Relaxed structures: amorphous SiO2/HfO2 with an oxide layer of 75% V and 25% Ga

Each slab has the added oxide between SiO2 below and HfO2 above. Learned potentials melted, quenched and relaxed it. DFT then relaxed only its middle, for up to 12 steps.

A slab (Ga2Hf24O114Si24V6), relaxed in r2SCAN:
170
Lattice="10.5 0 0 0 10.5 0 0 0 30" pbc="T T F"
O 7.251 0.693 5.432
O 4.544 0.043 5.515
O 0.292 7.362 5.462
O 9.718 9.804 5.547
O 1.915 9.595 5.587
O 3.735 7.748 5.657
O 5.562 2.706 5.905
O 0.119 4.393 5.88
Si 0.486 8.895 6.032
Si 3.477 9.357 6.037
Si 5.759 1.071 6.069
Si 8.717 0.44 6.163
O 9.642 1.796 6.162
O 4.323 5.068 6.162
Si 0.344 5.976 6.359
Si 3.5 6.407 6.619
Si 5.507 4.121 6.777
O 1.92 6.02 6.836
Si 10.071 3.192 6.874
O 6.832 5.11 6.909
O 9.479 6.137 7.288
O 8.721 3.647 7.639
O 8.28 10.356 7.635
O 5.866 0.78 7.665
O 0.529 8.757 7.666
O 3.595 9.379 7.666
Si 8.234 5.179 7.776
O 4.152 6.838 8.046
O 0.654 3.058 8.09
O 6.113 8.684 8.051
O 5.189 3.599 8.285
Si 6.819 10.139 8.318
Si 4.563 8.34 8.47
O 0.574 0.648 8.662
Si 0.458 9.596 9.038
Si 0.448 2.128 9.389
O 8.179 5.156 9.427
O 9.542 9.324 9.763
Si 5.37 3.509 9.869
O 7.061 10.195 9.925
O 9.529 2.655 10.03
O 4.462 8.547 10.072
O 1.588 9.083 10.053
O 6.885 3.028 10.24
Si 8.334 3.757 10.337
O 4.275 2.47 10.431
O 5.046 4.982 10.438
O 1.615 2.255 10.493
Si 8.326 9.643 10.762
Si 2.988 2.116 11.343
O 8.118 8.253 11.606
Si 1.373 8.792 11.63
Si 4.371 8.295 11.668
O 8.782 0.282 11.837
O 3.251 0.584 11.825
O 8.607 4.236 11.865
Si 4.67 5.436 11.943
O 0.214 7.676 11.869
O 3.031 5.511 12.117
O 5.161 6.968 12.087
O 2.807 8.297 12.14
O 0.798 10.148 12.357
O 5.008 9.441 12.64
O 2.914 2.941 12.717
Si 9.286 7.775 12.652
O 5.382 4.445 12.981
Si 9.846 10.454 13.018
Si 3.996 0.082 13.164
Si 9.232 4.76 13.244
O 9.011 6.357 13.336
O 0.311 4.16 13.352
V 2.015 5.13 13.529
O 9.392 9.03 13.728
O 4.923 1.25 13.867
Ga 4.302 3.33 13.919
O 9.837 1.088 14.149
O 1.465 6.499 14.098
O 2.938 10.193 14.361
O 8.714 4.083 14.625
O 3.104 4.596 14.717
Ga 10.413 2.816 14.789
O 7.41 0.616 15.095
O 1.662 2.067 15.081
O 5.332 2.913 15.45
V 5.88 1.062 15.49
V 2.097 0.566 15.663
O 5.198 9.973 15.931
O 0.531 4.169 16.226
O 0.651 10.353 16.197
Hf 9.173 0.295 16.256
O 9.359 2.318 16.353
Hf 8.845 4.352 16.787
O 9.639 6.218 16.927
O 9 8.829 16.91
O 3.073 0.864 17.021
O 6.207 1.572 17.205
O 3.233 3.488 17.201
O 6.857 4.668 17.333
Hf 5.259 3.435 17.421
O 5.268 7.451 17.438
V 1.601 3.83 17.522
V 5.286 9.128 17.488
V 9.411 7.559 17.96
O 6.734 9.521 18.143
O 8.696 0.629 18.22
O 1.106 2.413 18.43
O 9.161 3.97 18.67
O 1.503 5.047 18.674
O 4.277 9.902 18.748
O 4.686 4.892 18.834
Hf 6.209 6.252 18.937
O 8.061 7.008 18.857
O 1.222 0.066 19.081
Hf 2.906 1.148 19.136
O 0.11 8.001 19.136
Hf 6.747 0.893 19.242
O 5.113 2.299 19.277
Hf 10.036 1.323 19.562
O 7.974 2.078 20.19
O 2.809 2.802 20.326
O 5.628 7.5 20.254
Hf 1.153 9.127 20.508
Hf 4.499 3.937 20.582
Hf 8.537 4.007 20.559
Hf 1.241 4.274 20.583
O 6.585 4.854 20.648
O 2.781 8.053 20.577
Hf 4.496 9.011 20.689
O 10.321 2.824 20.832
O 6.127 10.491 20.855
O 2.992 0.123 20.954
O 10.036 5.344 21.041
O 10.088 10.495 21.021
O 3.017 5.198 21.097
O 1.238 4.085 22.691
O 4.737 4.082 22.689
O 8.235 4.085 22.692
O 1.239 9.335 22.689
O 4.736 9.332 22.69
O 8.235 9.335 22.687
O 1.238 1.361 22.884
O 4.736 1.358 22.885
O 8.236 1.361 22.884
O 1.236 6.61 22.883
O 4.736 6.607 22.884
O 8.236 6.609 22.884
Hf 2.986 0.244 23.175
Hf 6.486 0.244 23.175
Hf 9.986 0.247 23.171
Hf 2.985 5.494 23.173
Hf 6.485 5.494 23.175
Hf 9.985 5.495 23.175
Hf 1.238 2.83 24.275
Hf 4.737 2.829 24.273
Hf 8.237 2.829 24.275
Hf 1.237 8.08 24.271
Hf 4.737 8.078 24.273
Hf 8.237 8.08 24.271
O 2.987 4.121 24.646
O 6.484 4.12 24.647
O 9.986 4.123 24.648
O 2.986 9.37 24.647
O 6.487 9.371 24.646
O 9.986 9.373 24.641
O 2.986 1.68 24.702
O 6.487 1.68 24.701
O 9.986 1.682 24.699
O 2.985 6.929 24.698
O 6.486 6.93 24.7
O 9.986 6.933 24.699

A slab (Ga2Hf24O114Si24V6), relaxed in r2SCAN:
170
Lattice="10.5 0 0 0 10.5 0 0 0 30" pbc="T T F"
O 6.674 5.241 5.432
O 9.338 4.465 5.572
O 5.724 2.921 5.676
O 8.583 6.984 5.661
O 5.652 0.36 5.805
O 0.932 2.723 5.948
O 3.814 4.537 5.887
O 0.122 8.522 5.903
O 7.84 9.416 5.899
O 1.144 0.239 6.146
Si 5.435 4.437 6.13
Si 8.158 5.497 6.061
O 5.369 8.294 6.052
O 3.397 1.702 6.239
O 3.029 6.829 6.268
Si 9.041 8.372 6.317
Si 5.002 1.686 6.422
Si 0.051 3.935 6.526
Si 6.322 9.556 6.465
Si 1.845 1.586 6.648
O 1.177 5.092 6.748
Si 1.333 9.261 6.75
Si 2.759 5.348 6.849
O 2.973 9.179 6.793
Si 4.019 7.942 6.883
O 5.596 4.886 7.693
O 8.157 5.403 7.689
O 9.838 3.473 7.921
O 8.956 8.503 7.939
O 5.412 1.902 7.967
O 6.14 9.698 8.083
O 1.737 1.59 8.268
O 4.577 7.365 8.32
O 0.969 8.95 8.307
O 3.217 5.222 8.432
Si 8.679 4.283 8.739
Si 4.744 5.787 8.745
O 9.903 0.354 9.001
Si 9.995 9.21 8.952
O 7.448 3.324 9.197
Si 6.166 2.362 9.311
Si 0.716 1.23 9.502
Si 6.527 9.949 9.647
O 6.819 1.009 9.844
O 0.284 2.608 10.181
O 9.325 4.726 10.154
O 7.899 9.324 10.229
O 5.237 5.675 10.256
O 10.11 8.342 10.331
O 5.054 2.9 10.366
O 7.79 6.866 10.608
O 1.359 0.42 10.772
O 5.421 9.546 10.788
Si 8.679 8.153 11.046
Si 9.857 3.526 11.113
V 6.499 6.066 11.455
O 8.674 2.584 11.706
Si 4.375 2.649 11.813
O 2.893 3.308 11.884
O 7.153 4.765 12.034
O 4.415 1.06 12.153
O 0.346 4.154 12.234
Si 5.508 10.365 12.217
Si 0.86 0.412 12.338
O 9.71 0.309 12.392
O 7.026 0.423 12.406
Si 8.405 1.26 12.61
O 8.846 8.076 12.641
O 5.932 7.029 12.798
Si 1.604 3.344 12.878
O 5.211 3.363 12.982
O 1.178 1.813 13.113
O 1.655 9.741 13.072
O 5.146 9.383 13.476
O 8.163 1.835 14.113
V 5.089 7.757 14.193
V 9.661 7.878 14.235
O 1.881 4.075 14.318
O 4.387 5.571 14.272
O 0.864 7.229 14.268
Si 5.23 4.185 14.357
Ga 1.789 8.937 14.648
O 3.344 7.794 14.687
O 6.786 4.391 14.766
O 9.96 9.375 14.893
Hf 2.408 5.92 15.078
V 7.955 3.152 15.22
O 9.371 4.037 15.203
O 8.655 7.129 15.27
O 4.68 3.18 15.53
O 6.026 7.798 15.514
O 10.47 1.527 16.011
Hf 0.459 3.381 16.306
O 0.931 5.552 16.339
O 1.687 9.365 16.394
O 7.574 2.454 16.677
O 3.485 5.339 16.759
O 7.988 10.003 16.767
Hf 10.252 10.275 16.927
V 3.823 3.703 16.975
O 2.324 2.805 17.059
Hf 7.725 8.054 17.268
O 9.739 8.2 17.579
Ga 7.684 0.986 17.905
O 8.34 6.069 17.948
O 10.341 3.969 18.035
Hf 10.477 6.231 17.999
O 4.071 7.895 18.226
O 1.24 0.328 18.412
O 4.386 3.264 18.441
Hf 2.526 9.108 18.359
O 9.377 0.71 18.503
O 1.532 7.319 18.545
O 3.809 0.229 18.623
O 6.687 8.128 18.863
Hf 2.677 1.877 18.993
O 8.011 3.594 19.112
O 6.52 0.984 19.194
V 7.602 5.175 19.357
O 5.955 5.475 19.559
Hf 4.994 7.303 19.826
O 0.431 5.603 19.919
O 1.151 2.462 20.025
Hf 10.025 3.625 20.125
Hf 5.086 0.354 20.248
Hf 10.384 0.183 20.265
O 1.6 9.123 20.281
O 3.35 6.222 20.54
O 3.831 1.855 20.643
Hf 1.547 7.12 20.641
O 8.631 5.459 20.682
O 4.333 9.038 20.694
O 9.261 9.246 20.723
O 9.247 1.934 20.785
O 5.207 0.336 22.344
O 10.458 0.345 22.349
O 5.201 3.839 22.34
O 10.452 3.853 22.346
O 5.208 7.335 22.347
O 10.46 7.359 22.356
O 2.677 0.343 22.541
O 7.927 0.343 22.545
O 2.672 3.842 22.532
O 7.924 3.849 22.539
O 2.678 7.345 22.544
O 7.93 7.347 22.551
Hf 3.788 2.093 22.821
Hf 9.037 2.098 22.826
Hf 3.792 5.592 22.823
Hf 9.042 5.598 22.835
Hf 3.793 9.093 22.828
Hf 9.046 9.098 22.84
Hf 1.204 0.346 23.934
Hf 6.453 0.341 23.932
Hf 1.204 3.846 23.929
Hf 6.45 3.842 23.927
Hf 1.21 7.347 23.939
Hf 6.455 7.34 23.936
O 5.152 2.093 24.298
O 10.403 2.105 24.3
O 5.157 5.585 24.301
O 10.411 5.602 24.309
O 5.158 9.089 24.305
O 10.409 9.105 24.32
O 2.347 2.097 24.351
O 7.595 2.094 24.351
O 2.354 5.592 24.35
O 7.599 5.59 24.36
O 2.353 9.098 24.356
O 7.599 9.094 24.362

A slab (Ga2Hf24O114Si24V6), relaxed in r2SCAN:
170
Lattice="10.5 0 0 0 10.5 0 0 0 30" pbc="T T F"
O 9.456 5.36 5.409
O 6.75 5.894 5.431
O 4.896 7.964 5.405
O 4.37 0.25 5.705
O 0.571 7.324 5.705
O 1.628 4.806 5.791
O 2.514 9.02 5.807
O 4.18 5.397 5.863
Si 5.356 6.507 6.024
Si 0.357 5.767 6.144
Si 4.083 9.208 6.129
O 6.089 2.103 6.172
O 3.513 2.834 6.15
Si 8.049 5.33 6.236
O 0.042 10.028 6.159
Si 1.043 8.726 6.366
Si 4.574 1.642 6.523
Si 3.06 4.377 6.464
O 7.927 3.803 6.744
O 8.487 1.21 6.941
Si 7.349 2.369 7.153
Si 9.803 0.37 7.363
O 8.207 6.273 7.556
O 5.62 6.753 7.607
O 4.476 9.098 7.71
O 0.142 5.611 7.765
O 1.114 8.47 7.958
O 4.504 1.344 8.128
O 0.369 1.413 8.068
O 2.906 4.525 8.087
Si 4.758 7.742 8.544
O 9.441 9.755 8.492
O 6.78 2.412 8.689
Si 9.351 6.058 8.67
O 3.315 7.041 8.71
Si 0.017 8.71 9.116
Si 2.955 5.588 9.289
Si 5.458 1.72 9.369
O 9.554 7.458 9.404
Si 0.374 1.781 9.656
O 9.4 5.011 9.916
O 5.562 7.94 9.924
O 0.817 3.276 10.075
O 1.55 5.718 10.071
O 6.052 0.477 10.223
O 9.401 1.51 10.297
O 4.157 5.207 10.278
O 1.462 0.875 10.447
O 4.485 2.507 10.417
O 0.803 8.84 10.523
Si 0.367 4.729 10.581
O 3.42 8.586 11.122
Si 4.943 8.128 11.414
O 6.454 4.592 11.511
Si 4.967 5.159 11.664
Si 1.915 8.629 11.674
Si 6.268 0.312 11.824
Si 9.073 1.587 11.901
Si 4.174 2.453 12.025
Si 1.502 0.893 12.083
O 7.837 0.543 12.219
O 0.378 4.981 12.197
O 4.972 6.711 12.229
O 5.742 9.315 12.176
O 8.724 3.065 12.36
O 2.711 1.903 12.469
O 1.727 7.276 12.544
O 0.006 1.232 12.63
O 5.347 1.445 12.582
O 4.221 3.996 12.585
O 1.83 9.916 12.65
Ga 7.326 3.971 12.963
Si 0.617 6.28 13.126
O 9.738 7.151 13.174
O 7.459 5.662 13.813
O 7.37 8.52 14.034
V 8.286 7.065 14.128
O 6.762 3.117 14.525
O 0.988 5.885 14.669
O 8.605 7.278 15.779
Hf 7.64 9.119 15.916
V 7.107 3.753 16.08
O 8.539 4.432 16.085
O 5.97 10.241 16.232
O 5.827 5.123 16.378
V 1.283 5.91 16.406
O 9.246 10.161 16.39
O 3.047 5.881 16.662
O 0.684 4.514 17.098
O 0.261 1.76 17.223
O 0.62 7.191 17.244
O 7.081 2.622 17.407
V 4.455 5.04 17.364
O 4.149 3.422 17.526
O 3.853 9.085 17.531
O 6.77 8.328 17.562
V 10.094 0.333 17.729
V 5.348 9.636 17.723
O 0.83 9.882 18.444
Hf 0.586 3.233 18.72
O 5.435 0.535 18.885
O 4.976 5.766 18.903
O 9.018 1.042 19.011
O 2.326 4.269 19.035
O 9.134 3.729 19.07
O 8.99 9.032 19.113
O 9.052 6.535 19.223
O 1.944 1.718 19.299
Hf 0.201 7.832 19.305
Hf 7.5 2.572 19.394
O 2.129 7.069 19.395
Hf 7.412 7.838 19.504
O 5.419 8.522 19.543
Hf 3.691 2.771 19.57
O 5.621 3.245 19.65
Ga 3.732 7.819 19.808
Hf 1.821 0.209 20.677
O 0.458 4.122 20.663
Hf 9.163 5.117 20.669
Hf 2.093 5.409 20.71
O 3.439 9.431 20.666
Hf 5.587 4.986 20.789
O 0.369 9.253 20.831
Hf 5.421 10.283 20.764
Hf 9.052 10.399 20.756
O 7.46 4.048 20.922
O 7.281 1.269 21.041
O 7.295 9.269 20.957
O 3.839 1.336 21.12
O 3.709 4.083 21.095
O 7.104 6.535 21.055
O 0.265 6.602 21.122
O 0.133 1.273 21.224
O 3.913 6.592 21.209
O 2.009 0.189 22.819
O 5.519 0.189 22.82
O 9.01 0.188 22.823
O 2.009 5.44 22.819
O 5.516 5.44 22.821
O 9.01 5.437 22.823
O 2.009 2.713 23.012
O 5.511 2.714 23.014
O 9.008 2.712 23.02
O 2.011 7.964 23.011
O 5.513 7.964 23.015
O 9.012 7.963 23.017
Hf 0.259 1.598 23.306
Hf 3.761 1.6 23.303
Hf 7.26 1.597 23.308
Hf 0.26 6.849 23.305
Hf 7.262 6.847 23.307
Hf 3.762 6.85 23.303
Hf 2.01 4.184 24.401
Hf 5.511 4.184 24.403
Hf 9.01 4.183 24.406
Hf 2.013 9.434 24.401
Hf 5.515 9.434 24.404
Hf 9.013 9.433 24.406
O 0.261 0.226 24.778
O 3.762 0.226 24.772
O 7.261 0.224 24.782
O 0.261 3.035 24.83
O 3.759 3.036 24.827
O 7.258 3.033 24.833
O 0.259 5.476 24.777
O 3.76 5.476 24.773
O 7.26 5.474 24.78
O 0.264 8.285 24.829
O 3.762 8.286 24.828
O 7.263 8.283 24.832

A slab (Ga2Hf24O114Si24V6), relaxed in r2SCAN:
170
Lattice="10.5 0 0 0 10.5 0 0 0 30" pbc="T T F"
O 3.771 7.743 5.427
O 9.585 5.311 5.53
O 9.933 0.17 5.705
O 9.465 2.635 5.653
O 1.26 6.575 5.704
O 5.697 9.625 5.707
O 1.648 9.165 5.804
O 7.476 1.032 6.067
Si 2.315 7.725 6.123
O 9.752 8.157 6.083
O 6.062 6.858 6.198
Si 5.131 8.196 6.214
Si 10.224 6.617 6.268
Si 9.016 1.282 6.421
O 4.958 1.707 6.404
Si 0.182 9.459 6.42
Si 6.038 0.501 6.53
Si 9.757 3.975 6.458
O 5.662 4.224 6.772
O 0.708 3.971 7.175
Si 4.71 3.021 7.342
O 3.136 3.356 7.37
Si 5.891 5.716 7.372
O 8.655 4.036 7.647
O 2.402 7.455 7.733
O 9.818 6.382 7.84
O 4.741 8.423 7.784
O 9.345 1.273 8.042
O 0.458 9.829 7.996
O 6.136 0.165 8.09
Si 1.774 3.389 8.241
O 4.539 5.926 8.263
O 7.151 5.95 8.361
Si 8.667 5.42 8.481
Si 3.788 7.325 8.54
O 1.317 1.88 8.671
Si 0.189 0.711 8.83
O 5.104 2.772 8.886
O 2.148 4.356 9.437
Si 6.062 10.371 9.668
O 7.16 9.198 9.87
O 9.035 5.45 10.09
O 3.583 7.667 10.105
Si 5.86 2.684 10.298
O 4.623 9.987 10.305
O 10.472 0.381 10.387
O 7.006 3.829 10.386
O 6.515 1.222 10.45
O 1.037 6.318 10.615
O 9.511 8.04 10.569
Si 1.701 4.866 10.876
Si 9.984 6.537 10.917
Si 7.984 8.461 11.016
Si 3.624 8.972 11.113
O 2.13 9.635 11.227
O 0.613 3.816 11.435
O 7.341 7.034 11.386
O 4.744 2.961 11.461
V 7.055 5.286 11.454
O 5.338 5.494 11.563
Si 0.901 0.068 11.696
O 2.925 4.938 11.89
Si 4.381 4.352 12.212
O 1.464 1.473 12.271
O 8.026 9.388 12.315
O 9.822 6.148 12.492
O 4.118 8.613 12.595
Si 0.782 2.86 12.736
O 7.401 4.731 12.902
O 10.497 9.958 12.899
O 9.727 2.624 13.24
Si 9.074 9.511 13.546
O 4.577 4.192 13.808
O 1.621 3.602 13.861
V 10.08 6.435 14.204
O 9.351 8.015 14.194
O 1.218 6.381 14.397
Ga 4.104 8.928 14.376
V 9.074 3.251 14.735
O 8.304 10.319 14.677
O 5.007 0.016 14.85
O 7.438 2.877 14.9
O 9.3 5.006 14.871
Ga 5.99 3.959 15.092
Hf 2.94 3.785 15.346
O 5.427 7.923 15.333
O 2.647 8.667 15.437
O 2.629 1.766 15.554
Hf 6.714 9.78 15.835
O 9.948 2.572 15.947
O 6.289 5.522 15.892
O 3.623 5.942 15.947
O 4.759 3.035 16.114
Si 5.157 6.589 16.282
Hf 1.972 7.133 16.338
O 10.342 7.003 16.387
Hf 4.391 1.055 16.544
O 1.717 3.864 16.838
O 7.907 8.363 16.831
O 6.691 0.906 16.933
Hf 1.166 1.881 17.006
O 10.386 0.365 17.367
O 5.152 9.71 17.359
V 9.147 7.495 17.543
O 2.704 0.582 17.685
O 5.126 6.916 17.875
O 1.991 7.347 18.287
O 8.508 6.121 18.37
O 4.799 1.682 18.732
O 9.997 8.394 18.727
O 8.452 2 18.778
Hf 6.193 0.08 18.878
O 0.978 2.11 19.095
Hf 9.865 0.041 19.162
O 7.995 9.942 19.297
Hf 3.055 0.223 19.571
O 4.507 4.755 19.728
Hf 4.741 6.692 19.787
O 4.631 9.622 19.864
O 1.299 9.737 19.961
O 1.692 4.446 20.09
Hf 1.199 7.696 20.091
O 7.115 3.939 20.174
V 8.216 2.488 20.301
Hf 4.953 2.969 20.288
Hf 8.313 5.65 20.279
O 9.648 3.923 20.362
V 0.809 3.204 20.453
O 6.601 1.557 20.692
O 6.562 6.606 20.679
O 2.973 6.979 20.748
O 9.739 1.437 20.821
O 3.16 1.832 20.77
O 10.043 6.652 20.759
O 1.246 2.853 22.417
O 4.752 2.852 22.411
O 8.25 2.853 22.414
O 1.251 8.104 22.427
O 4.753 8.105 22.427
O 8.254 8.107 22.429
O 1.25 0.326 22.615
O 4.75 0.325 22.614
O 8.251 0.326 22.622
O 1.252 5.578 22.615
O 4.752 5.578 22.61
O 8.251 5.58 22.616
Hf 3.001 1.442 22.897
Hf 6.5 1.441 22.899
Hf 10 1.444 22.903
Hf 3.002 6.695 22.908
Hf 6.501 6.696 22.907
Hf 10.002 6.696 22.909
Hf 1.25 4.106 24.001
Hf 4.75 4.105 23.996
Hf 8.249 4.105 23.999
Hf 1.25 9.36 24.01
Hf 4.75 9.359 24.011
Hf 8.251 9.358 24.014
O 3 0.009 24.432
O 6.497 0.006 24.435
O 10.001 0.008 24.436
O 3.002 2.813 24.367
O 6.499 2.811 24.368
O 9.997 2.813 24.374
O 3.002 5.254 24.429
O 6.498 5.252 24.428
O 10 5.253 24.429
O 3.001 8.066 24.381
O 6.502 8.063 24.383
O 10.003 8.065 24.384

A slab (Ga2Hf24O114Si24V6), relaxed in r2SCAN:
170
Lattice="10.5 0 0 0 10.5 0 0 0 30" pbc="T T F"
O 7.008 1.477 5.459
O 7.602 4.289 5.492
O 7.91 9.407 5.544
O 3.692 1.853 5.659
O 8.846 6.849 5.717
O 3.615 4.779 5.759
O 2.352 7.379 5.835
O 5.194 10.15 5.863
O 0.074 8.82 6.067
Si 6.789 10.482 6.103
Si 7.038 2.917 6.229
O 2.514 9.981 6.161
Si 9.007 8.393 6.27
Si 3.836 0.393 6.413
Si 3.943 3.288 6.413
Si 7.943 5.652 6.364
Si 2.973 6.073 6.582
Si 1.629 8.667 6.555
O 6.534 6.389 6.676
O 5.534 3.272 6.769
O 1.665 5.462 7.333
O 8.116 2.613 7.394
O 2.869 3.189 7.643
O 4.109 6.675 7.588
O 8.678 5.124 7.728
O 6.96 10.434 7.724
O 0.127 3.354 7.947
O 8.649 8.45 7.868
O 3.984 0.674 8.018
Si 5.672 6.67 8.008
Si 1.584 4.051 8.111
Si 9.042 3.619 8.242
O 1.655 8.47 8.181
Si 7.398 9.168 8.644
O 6.181 8.06 8.703
O 5.913 5.393 8.976
Si 4.029 0.55 9.641
O 1.434 4.247 9.74
Si 1.773 8.804 9.738
O 8.636 3.441 9.766
O 9.666 0.943 9.858
O 2.86 9.982 10.012
O 0.236 9.102 10.096
O 8.028 9.467 10.132
O 5.536 0.102 10.245
O 3.695 1.993 10.338
Si 5.478 5.181 10.524
Si 9.524 9.995 10.585
Si 9.036 2.183 10.69
O 3.859 5.372 10.684
O 2.152 7.567 10.718
O 5.76 3.614 10.816
Si 0.528 4.185 11.09
O 7.676 1.598 11.324
O 9.893 5.346 11.266
Si 4.588 2.722 11.513
O 10.293 2.788 11.528
Si 6.39 0.629 11.583
O 6.156 6.2 11.591
Si 3.13 5.046 12.115
O 1.601 4.572 12.211
O 9.745 10.132 12.196
O 5.229 1.496 12.31
Si 1.97 7.53 12.34
O 3.872 3.689 12.583
Si 9.751 6.078 12.714
O 8.338 6.832 12.82
O 0.455 7.159 12.803
O 6.896 10.197 12.834
O 3.08 6.478 12.911
O 2.083 9.061 12.87
Si 6.809 6.352 13.086
V 0.576 9.892 13.397
O 6.644 4.961 13.858
O 9.828 4.998 13.949
O 1.18 0.79 14.019
O 6.155 7.539 14.033
O 6.53 2.053 14.383
V 6.663 0.439 14.472
O 0.085 9.22 14.821
O 5.182 10.028 14.991
O 4.426 3.621 15.167
V 5.375 8.33 15.403
Hf 6.287 3.91 15.517
O 7.884 0.241 15.618
V 9.24 4.821 15.614
O 3.964 7.437 15.732
O 8.15 5.946 15.843
O 8.322 3.306 15.941
Hf 1.098 0.167 16.125
O 2.727 1.161 16.395
O 10.335 1.482 16.569
O 0.084 5.136 16.652
Ga 8.579 1.608 16.816
Hf 3.773 2.732 16.779
O 2.888 4.766 16.837
O 6.152 8.377 16.866
O 5.728 2.168 16.982
Ga 4.185 6.102 17.004
O 5.734 5.093 17.125
O 1.414 9.012 17.297
V 1.415 5.033 17.791
O 8.018 1.534 18.519
O 1.869 6.419 18.595
O 4.446 6.937 18.627
O 10.016 7.417 18.604
O 4.076 3.049 18.745
O 1.367 3.696 18.741
O 10.186 10.178 18.729
O 4.449 10.422 18.681
O 8.323 5.021 18.757
V 0.583 8.706 18.775
Hf 5.875 1.604 18.979
Hf 5.651 8.719 19.018
Hf 6.262 5.305 19.314
O 7.014 7.316 19.444
O 6.862 10.21 19.703
O 6.587 3.28 19.75
O 1.958 8.722 19.995
Hf 8.818 0.034 20.184
O 2.011 1.486 20.314
Hf 8.584 3.66 20.28
Hf 3.141 6.7 20.345
Hf 8.82 6.706 20.25
Hf 3.228 10.468 20.338
Hf 2.909 3.257 20.375
O 9.535 1.781 20.749
O 4.702 5.321 20.67
O 4.544 8.625 20.709
O 4.635 1.554 20.759
O 2.191 5.088 20.771
O 9.969 5.118 20.779
O 9.609 8.68 20.759
O 7.407 5.275 20.986
O 3.448 3.426 22.402
O 8.697 3.416 22.403
O 3.447 6.934 22.405
O 8.697 6.919 22.406
O 3.447 10.432 22.409
O 8.697 10.415 22.408
O 0.726 3.423 22.604
O 5.976 3.423 22.598
O 0.724 6.928 22.605
O 5.976 6.926 22.6
O 0.727 10.426 22.604
O 5.977 10.423 22.601
Hf 4.861 1.674 22.887
Hf 10.112 1.673 22.89
Hf 4.864 5.175 22.884
Hf 10.114 5.172 22.889
Hf 4.86 8.675 22.891
Hf 10.11 8.675 22.893
Hf 2.202 3.426 23.99
Hf 7.449 3.418 23.988
Hf 2.199 6.929 23.992
Hf 7.447 6.919 23.991
Hf 2.197 10.428 23.995
Hf 7.446 10.418 23.993
O 1.052 1.678 24.42
O 3.495 1.681 24.364
O 6.3 1.671 24.415
O 8.741 1.667 24.361
O 1.057 5.178 24.415
O 3.498 5.178 24.356
O 6.304 5.172 24.412
O 8.746 5.163 24.361
O 1.05 8.68 24.422
O 3.492 8.68 24.366
O 6.299 8.671 24.419
O 8.741 8.664 24.367
